Relaxed structures: amorphous Hf60W40 oxide

A learned potential made each cell by melting and quenching, and DFT then relaxed it at 0 K.

A cell of the glass, with its volume free (Hf18O72W12), relaxed in r2SCAN+rVV10:
102
Lattice="11.2056 0 0 0 11.2056 0 0 0 11.2056" pbc="T T T"
Hf 7.216 11.107 0.001
O 9.933 7.271 0.232
O 5.463 10.14 0.232
O 3.841 7.835 0.281
O 1.803 11.054 0.266
O 1.984 3.994 0.372
O 9.681 4.126 0.64
Hf 2.784 6.05 0.619
Hf 10.993 0.287 1.014
O 1.51 7.667 0.992
O 3.827 1.622 1.075
O 7.013 6.927 1.219
O 10.899 9.448 1.415
W 5.303 2.608 1.514
Hf 0.21 3.702 1.629
O 6.422 1.232 1.664
O 0.986 1.848 1.663
O 6.609 4.137 1.738
W 10.894 7.637 1.709
O 7.884 10.131 1.765
O 0.321 5.751 1.945
O 9.689 0.641 2.39
O 2.839 5.74 2.64
W 6.898 5.781 2.589
O 4.449 3.379 2.925
O 5.193 6.255 2.934
O 9.7 7.435 3.035
O 8.574 5.045 3.244
O 10.223 3.126 3.29
W 8.129 11.082 3.263
O 1.285 3.958 3.435
O 0.955 7.648 3.483
O 1.569 10.015 3.71
W 1.286 5.957 3.846
O 7.83 1.643 3.855
O 6.443 10.596 3.911
O 7.428 7.059 4.038
Hf 4.231 5.021 4.23
O 6.366 4.418 4.381
O 9.067 10.064 4.375
O 0.867 1.139 4.588
Hf 8.314 3.371 4.558
W 0.274 2.828 4.73
O 10.83 5.613 4.676
W 9.036 6.494 4.739
O 3.834 10.951 4.826
W 2.076 10.867 5.108
O 2.511 5.923 5.162
O 10.006 2.88 5.764
O 1.539 3.461 5.82
O 4.197 3.674 5.843
O 5.21 6.208 5.8
Hf 5.847 10.515 5.796
O 8.354 5.261 5.872
O 9.475 7.791 5.852
O 7.249 2.884 6.306
O 10.919 10.262 6.333
O 7.653 0.044 6.423
O 6.982 8.805 6.353
Hf 9.006 9.723 6.436
Hf 6.005 4.446 6.492
O 2.191 9.762 6.6
O 2.526 1.048 6.665
O 5.245 0.819 7.143
O 4.634 9.47 7.054
Hf 2.908 2.909 7.307
Hf 5.58 7.672 7.31
O 0.759 7.36 7.489
Hf 7.166 1.446 7.833
O 3.609 7.055 7.799
Hf 0.601 9.424 7.931
Hf 3.562 11.044 7.927
O 0.734 2.601 7.956
O 2.094 4.648 8.032
O 9.234 1.207 8.085
O 6.266 5.691 8.163
W 2.066 6.395 8.249
O 4.725 3.676 8.268
O 9.67 9.146 8.328
O 0.497 0.107 8.707
W 10.805 1.653 8.858
O 7.101 3.192 9.03
O 2.736 9.633 9.095
O 3.065 1.591 9.188
O 5.756 7.983 9.227
O 9.752 3.463 9.25
O 6.738 0.341 9.374
W 5.712 4.546 9.591
O 1.873 6.551 10.008
O 0.478 8.928 9.991
Hf 9.641 9.049 10.325
W 8.534 3.598 10.539
O 7.325 5.063 10.528
O 4.467 5.484 10.531
O 7.701 9.11 10.634
O 0.099 1.88 10.661
O 9.582 10.989 10.807
O 5.361 3.166 10.956
Hf 2.249 9.184 10.955
Hf 2.283 1.899 11.102
O 8.148 1.984 11.123
Hf 5.869 8.267 11.12

A cell of the glass, with its volume free (Hf18O72W12), relaxed in r2SCAN+rVV10:
102
Lattice="11.4733 0 0 0 11.4733 0 0 0 11.4733" pbc="T T T"
O 9.373 3.374 0.232
O 9.706 10.439 0.252
O 6.706 9.817 0.503
Hf 10.941 4.853 0.568
O 0.844 9.387 0.707
Hf 5.915 0.29 0.751
O 0.78 6.498 0.802
O 7.071 7.315 0.942
Hf 5.287 8.399 1.077
O 4.02 1.183 1.168
O 6.539 2.387 1.219
Hf 11.366 11.288 1.245
O 0.641 3.328 1.291
Hf 8.476 9.292 1.275
Hf 2.533 2.427 1.428
O 4.496 10.215 1.392
W 1.442 7.988 1.643
O 3.242 7.542 1.717
O 9.739 7.619 1.706
O 1.677 0.525 1.87
O 7.78 11.23 2.242
O 3.731 3.777 2.276
O 10.537 1.45 2.443
O 10.366 4.487 2.575
Hf 3.39 11.201 2.746
O 6.027 5.274 2.824
O 10.322 10.107 2.761
O 2.22 9.399 2.933
O 5.493 0.543 2.953
W 11.224 2.964 3.08
O 0.467 7.536 3.148
O 5.527 8.027 3.14
O 1.581 2.683 3.412
W 4.565 4.721 3.533
W 10.016 7.724 3.534
O 8.264 8.563 3.519
W 7.099 0.566 3.789
Hf 3.662 8.202 3.899
O 3.53 6.091 4
O 7.123 2.316 4.322
O 9.56 6.289 4.339
O 4.148 10.092 4.35
O 9.048 0.423 4.371
O 3.337 1.007 4.402
W 10.403 10.736 4.542
O 0.488 0.065 4.55
O 11.048 2.837 4.906
Hf 6.913 7.596 4.877
O 10.56 8.878 4.956
O 4.925 3.813 5.082
O 6.552 11.019 5.117
Hf 1.703 1.799 5.359
O 7.004 5.687 5.368
O 5.06 7.983 5.591
O 2.42 7.948 5.7
Hf 6.976 3.792 5.788
Hf 4.421 11.335 5.928
O 2.449 3.418 6.09
O 8.783 3.163 6.399
O 9.884 10.732 6.402
O 7.676 8.295 6.523
O 2.701 0.597 6.768
O 0.22 1.349 6.853
W 3.692 7.86 6.933
O 4.229 6.119 7.081
O 5.575 0.837 7.212
W 10.349 2.612 7.184
Hf 3.9 4.145 7.167
O 4.207 9.763 7.188
O 0.877 9.881 7.306
O 5.876 3.537 7.407
O 11.158 4.019 7.713
W 10.616 9.805 7.816
O 10.105 8.134 8.041
Hf 1.569 0.152 8.367
O 2.468 4.893 8.521
Hf 7.881 8.54 8.49
O 3.135 8.129 8.613
O 9.693 1.828 8.671
O 3.755 2.777 8.734
O 6.243 9.411 8.843
O 8.95 10.341 8.793
Hf 5.478 1.827 8.851
O 1.272 2.017 9.147
O 7.314 6.618 9.228
O 11.273 10.9 9.228
Hf 4.384 9.687 9.429
W 1.908 3.615 9.642
O 2.847 10.955 9.591
O 6.956 2.92 9.721
Hf 9.582 0.348 10.189
O 5.356 0.342 10.256
O 0.45 4.39 10.347
O 8.537 8.329 10.676
O 4.507 8.295 10.792
W 7.927 6.574 10.919
O 9.585 5.892 10.96
O 7.946 1.054 11.132
O 11.133 1.019 11.247
O 2.861 3.42 11.153
W 7.627 3.011 11.408
O 7.194 4.857 11.45

A cell of the glass, with its volume free (Hf18O72W12), relaxed in r2SCAN+rVV10:
102
Lattice="11.5522 0 0 0 11.5522 0 0 0 11.5522" pbc="T T T"
W 5.774 10.882 0.271
O 9.27 8.456 0.39
O 10.961 3.829 0.543
O 0.025 1.089 0.663
O 1.869 3.415 0.672
W 9.234 3.549 0.754
O 6.412 5.968 0.765
Hf 8.276 6.835 0.936
O 9.569 10.816 1.456
Hf 6.054 4.169 1.743
O 9.522 1.869 1.753
O 4.062 4.501 1.76
O 8.131 4.178 2.042
O 5.624 11.09 2.055
O 3.66 1.882 2.203
W 2.713 3.386 2.237
O 9.724 6.107 2.197
O 6.307 2.29 2.309
O 7.855 8.187 2.5
W 9.271 9.33 2.528
W 11.189 1.144 2.56
O 1.006 2.228 2.819
O 10.618 8.329 2.972
O 0.045 11.102 3.183
Hf 5.23 1.122 3.373
O 6.198 5.063 3.634
O 2.343 4.285 3.782
W 10.386 6.109 3.902
O 0.576 6.186 3.914
O 9.036 10.264 4.078
O 3.411 0.534 4.217
O 10.36 1.508 4.25
O 10.142 4.363 4.272
O 4.862 2.928 4.525
O 6.066 0.843 5.222
W 5.637 4.398 5.181
O 1.399 2.084 5.384
Hf 2.063 5.553 5.424
O 9.68 6.948 5.362
Hf 10.455 11.09 5.376
O 2.136 7.494 5.488
O 4.197 5.314 5.597
O 11.145 9.091 5.6
W 2.42 0.643 5.677
Hf 11.026 2.985 5.651
O 0.963 11.064 5.671
O 6.992 5.545 6.106
O 3.215 10.327 6.087
O 0.534 4.54 6.158
O 5.684 8.215 6.177
O 8.469 0.615 6.293
O 6.689 3.182 6.464
Hf 1.538 9.056 6.466
O 10.897 1.273 6.772
O 9.367 3.569 6.847
W 6.79 0.997 6.884
Hf 10.06 8.211 7.099
O 3.251 1.234 7.169
Hf 4.672 9.56 7.194
O 9.932 10.329 7.245
W 7.955 4.47 7.443
O 6.254 10.911 7.367
O 2.604 5.356 7.522
Hf 6.691 7.283 7.539
O 8.743 6.052 7.789
O 0.384 7.995 7.821
O 3.062 8.455 7.917
O 8.156 8.578 7.972
Hf 9.733 0.544 8.215
O 1.03 10.414 8.346
O 5.626 1.666 8.401
O 7.965 1.416 8.507
O 6.09 5.591 8.485
O 5.515 8.359 8.838
O 3.952 10.581 8.968
Hf 3.772 0.971 9.127
O 7.665 3.796 9.128
W 2.833 4.916 9.205
O 3.878 3.506 9.31
O 10.254 8.388 9.37
W 0.369 9.298 9.564
O 10.746 1.447 9.76
O 1.233 4.265 9.751
Hf 3.717 8.526 9.806
O 8.975 10.903 9.811
O 2.134 1.416 10.085
O 3.558 6.375 10.066
Hf 8.425 8.932 10.052
Hf 6.78 1.959 10.154
Hf 6.772 5.305 10.34
O 7.613 7.126 10.393
O 1.741 8.517 10.43
O 5.057 0.811 10.812
Hf 0.693 2.477 10.758
O 11.271 10.438 10.753
O 8.732 2.403 10.971
O 6.162 3.553 11.279
O 8.691 5.048 11.25
Hf 9.67 0.427 11.382
O 6.945 9.597 11.394
O 4.382 9.785 11.396
O 7.357 0.502 11.478

A cell of the glass, with its volume free (Hf18O72W12), relaxed in r2SCAN+rVV10:
102
Lattice="11.288 0 0 0 11.288 0 0 0 11.288" pbc="T T T"
Hf 4.281 8.371 0.005
O 7.872 6.687 0.092
Hf 9.656 9.755 0.111
O 6.109 9.096 0.448
W 1.844 11.147 0.565
Hf 3.238 2.934 0.747
O 5.025 6.539 0.774
O 2.899 9.784 0.804
O 0.137 10.656 0.922
W 9.728 6.628 0.991
O 5.731 0.142 1.061
Hf 6.631 2.034 1.337
W 6.672 6.367 1.443
O 0.944 3.326 1.51
O 2.474 1.181 1.587
O 0.004 6.091 1.606
O 8.407 10.383 1.646
O 9.613 8.262 1.676
Hf 10.372 2.603 1.987
O 8.366 3.006 2.056
O 3.22 4.27 2.249
O 6.325 4.68 2.172
O 8.683 5.789 2.268
O 4.409 8.659 2.323
Hf 6.315 9.915 2.374
O 4.938 2.315 2.461
O 2.373 6.7 2.486
O 6.799 7.734 2.53
Hf 1.242 4.883 2.719
O 7.173 0.777 2.98
O 10.369 0.982 2.96
O 10.518 4.074 3.404
O 1.904 9.13 3.393
W 3.453 7.66 3.503
Hf 8.988 10.975 3.527
Hf 4.806 4.094 3.564
O 4.521 6.141 3.693
Hf 8.239 4.343 3.83
O 4.995 10.716 3.915
Hf 5.7 1.307 4.227
O 10.452 9.678 4.171
O 7.373 9.764 4.217
O 6.618 3.161 4.305
O 0.043 7.026 4.284
O 1.43 4.443 4.623
O 7.181 5.823 4.573
W 0.586 8.657 4.553
O 4.01 2.407 4.769
O 5.016 8.149 4.913
O 2.509 7.557 5.166
O 8.753 0.772 5.304
O 9.277 4.193 5.539
W 11.129 3.992 5.591
O 4.6 4.585 5.622
Hf 5.756 9.848 5.62
Hf 5.652 6.311 5.664
O 0.042 2.329 5.917
O 6.302 0.554 5.999
O 0.93 9.176 6.307
W 3.998 2.902 6.596
W 8.131 0.097 6.86
O 4.097 9.802 7.007
O 7.294 9.767 7.026
O 3.77 1.201 7.078
O 0.259 4.845 7.107
Hf 2.841 8.152 7.081
O 2.45 3.492 7.192
O 4.393 6.975 7.239
O 9.896 10.749 7.267
O 6.589 5.883 7.418
O 5.401 3.182 7.704
O 1.449 0.135 7.813
O 7.711 1.215 8.132
W 0.181 10.196 8.103
O 1.85 6.697 8.174
O 11.026 8.345 8.404
Hf 3.517 11.06 8.562
O 1.987 9.222 8.714
Hf 1.714 4.564 8.78
W 5.35 5.869 8.791
O 3.737 5.094 8.867
O 0.008 3.265 9.078
O 5.227 0.813 9.223
O 8.364 3.33 9.226
Hf 6.327 2.591 9.47
W 0.894 7.485 9.648
O 5.27 7.371 9.725
O 6.229 4.687 9.842
O 10.916 10.58 9.752
O 4.501 9.833 9.892
O 0.533 5.767 9.986
W 9.881 3.385 10.125
O 2.315 0.433 10.237
O 8.183 10.065 10.182
O 2.393 3.552 10.412
Hf 6.33 10.787 10.515
O 7.303 1.415 10.828
O 2.289 7.694 10.781
O 10.581 7.853 10.811
O 5.137 2.782 11.229
O 9.784 4.852 11.154
O 10.046 2.016 11.277

A cell of the glass, with its volume free (Hf18O72W12), relaxed in r2SCAN+rVV10:
102
Lattice="11.4095 0 0 0 11.4095 0 0 0 11.4095" pbc="T T T"
O 7.331 8.901 0.304
O 3.042 6.114 0.423
O 6.93 6.409 0.644
Hf 3.757 9.696 0.616
O 7.091 0.369 0.701
O 4.52 1.769 0.842
W 6.288 2.14 0.845
W 0.211 2.658 0.838
O 2.019 2.803 0.915
O 0.331 5.985 0.986
O 2.257 10.977 1.117
Hf 1.634 7.462 1.474
O 9.3 5.526 1.575
O 0.285 8.98 1.648
O 10.42 1.603 1.726
Hf 8.457 7.458 1.765
Hf 7.19 10.249 1.965
O 3.407 8.199 2.097
O 5.17 10.05 2.075
O 9.067 9.46 2.175
O 6.579 2.67 2.436
O 0.101 3.549 2.649
O 6.89 8.217 2.826
Hf 10.887 5.541 2.895
O 10.017 7.429 3.178
O 10.889 11.09 3.154
O 1.182 6.582 3.362
Hf 4.939 8.436 3.405
W 10.551 9.357 3.467
Hf 10.937 1.643 3.718
O 7.35 11.067 3.797
O 5.018 6.474 3.99
O 9.054 2.318 4.077
O 1.478 1.175 4.35
O 0.741 9.014 4.314
O 9.447 5.071 4.397
O 3.437 8.479 4.784
O 5.577 9.687 4.986
O 9.733 9.557 5.062
Hf 1.746 7.527 5.219
O 6.065 1.434 5.341
O 11.082 3.047 5.428
W 9.363 3.558 5.37
O 6.121 4.71 5.439
O 2.866 5.806 5.439
W 6.672 11.192 5.497
O 10.843 0.477 5.631
W 4.674 5.863 5.658
O 2.944 10.904 5.948
W 1.405 0.396 5.981
O 8.02 2.964 6.427
O 0.216 6.64 6.383
O 8.252 11.22 6.371
Hf 5.998 3.118 6.641
Hf 4.146 9.293 6.594
O 5.011 7.276 6.721
O 4.218 4.309 6.916
W 10.036 10.573 6.947
O 2.255 8.418 7.02
O 1.724 1.725 7.105
O 0.56 10.398 7.131
O 5.675 10.784 7.126
O 9.854 4.607 7.159
O 4.6 1.853 7.434
O 1.278 4.282 7.715
W 11.339 5.426 7.651
O 9.632 9.001 7.712
Hf 3.032 3.053 8.003
O 9.844 0.151 8.39
O 6.495 3.882 8.424
O 3.744 9.918 8.494
Hf 4.878 0.348 8.888
Hf 1.863 9.138 8.969
O 8.785 2.414 9.056
O 2.623 7.076 9.184
O 11.063 6.161 9.265
O 7.619 7.647 9.376
O 7.747 10.335 9.437
O 3.311 1.692 9.454
O 6.464 1.322 9.616
O 3.115 4.321 9.646
W 7.575 3.511 9.834
Hf 9.231 9.054 9.831
O 11.341 9.069 9.772
O 5.371 6.095 9.858
O 1.752 10.905 9.936
Hf 8.418 0.617 10.136
O 8.518 5.01 10.099
W 3.579 5.957 10.163
W 6.468 7.521 10.736
O 4.341 11.139 10.781
O 4.834 8.349 10.857
O 10.884 3.753 11.039
O 9.797 10.702 11.039
O 6.134 3.668 11.129
Hf 10.159 5.713 11.128
O 0.541 1.136 11.226
O 2.074 8.685 11.194
Hf 2.756 1.098 11.287
O 9.519 7.609 11.349
O 8.128 2.387 11.378
Hf 0.43 10.329 11.404

A cell of the glass, with its volume free (Hf18O72W12), relaxed in r2SCAN+rVV10:
102
Lattice="11.8044 0 0 0 11.8044 0 0 0 11.8044" pbc="T T T"
O 9.601 4.147 0.075
O 8.593 9.164 0.087
O 7.948 5.952 0.338
Hf 5.892 0.965 0.351
Hf 7.588 3.846 0.48
O 0.702 3.838 0.645
O 10.812 1.821 0.847
W 4.517 4.968 1.031
O 7.428 11.515 0.984
W 8.516 7.626 1.067
O 1.856 1.836 1.534
O 6.311 2.55 1.467
O 4.222 6.591 1.666
O 6.842 7.723 1.742
O 4.559 0.523 1.799
O 3.604 3.58 1.786
O 9.771 11.271 1.886
W 0.12 2.598 1.979
O 6.11 4.874 2.185
O 8.501 3.57 2.48
O 9.436 7.655 2.521
O 11.012 4.021 2.821
Hf 3.502 1.668 2.912
W 8.293 11.446 2.962
O 7.026 0.881 3.187
Hf 5.735 6.803 3.208
Hf 6.721 2.848 3.501
O 0.193 1.711 3.561
O 7.62 9.91 3.574
O 4.833 2.732 3.94
O 4.978 8.442 3.863
W 9.474 4.261 3.952
O 4.504 5.495 4.261
O 9.253 0.255 4.358
O 2.342 3.176 4.383
O 9.842 5.933 4.522
O 7.334 7.286 4.46
O 2.965 0.632 4.618
O 7.684 4.374 4.71
O 0.394 11.067 4.943
O 10 3.025 5.084
Hf 6.295 9.239 5.051
O 10.391 8.596 5.202
Hf 1.272 1.61 5.343
O 7.435 2.021 5.343
W 3.655 4.267 5.273
W 9.042 7.548 5.372
O 5.502 10.935 5.532
O 2.998 9.446 5.882
Hf 9.182 1.225 6.186
O 2.705 5.275 6.263
O 7.952 8.98 6.331
Hf 3.776 11.434 6.276
O 4.957 3.65 6.374
O 11.353 1.222 6.648
W 11.779 10.968 6.629
Hf 7.018 3.472 6.724
O 5.442 8 6.689
O 9.92 10.984 6.744
O 1.768 0.129 6.899
O 8.996 6.762 6.94
O 1.693 2.694 6.963
W 3.772 8.651 7.301
O 4.573 1.12 7.42
O 8.76 2.778 7.516
O 0.356 9.448 7.491
O 7.905 0.411 7.594
O 6.861 5.254 7.589
Hf 7.042 7.342 8.032
O 4.047 10.233 8.106
O 2.767 7.588 8.178
Hf 8.417 10.333 8.192
Hf 1.075 1.566 8.426
O 6.403 2.715 8.59
O 7.019 9.178 8.791
O 0.141 11.555 8.785
O 9.959 9.211 9.003
W 4.543 1.689 9.157
O 4.177 3.505 9.248
O 2.84 1.023 9.27
Hf 8.174 1.702 9.277
O 5.661 6.676 9.289
Hf 5.879 4.751 9.388
O 8.524 6.861 9.423
W 11.577 9.834 9.553
O 10.154 2.004 9.7
O 10.749 4.953 9.761
O 8.557 11.534 9.916
O 5.764 0.605 10.006
O 1.129 2.727 10.136
O 7.837 4.454 10.126
O 0.904 8.676 10.08
W 9.305 5.74 10.553
Hf 11.058 3.255 10.859
O 11.064 10.623 11.125
O 7.587 2.073 11.224
O 4.177 1.976 11.308
O 5.766 4.591 11.475
O 3.253 4.902 11.467
Hf 2.526 3.05 11.611
O 10.051 6.984 11.669
Hf 9.17 11.013 11.762
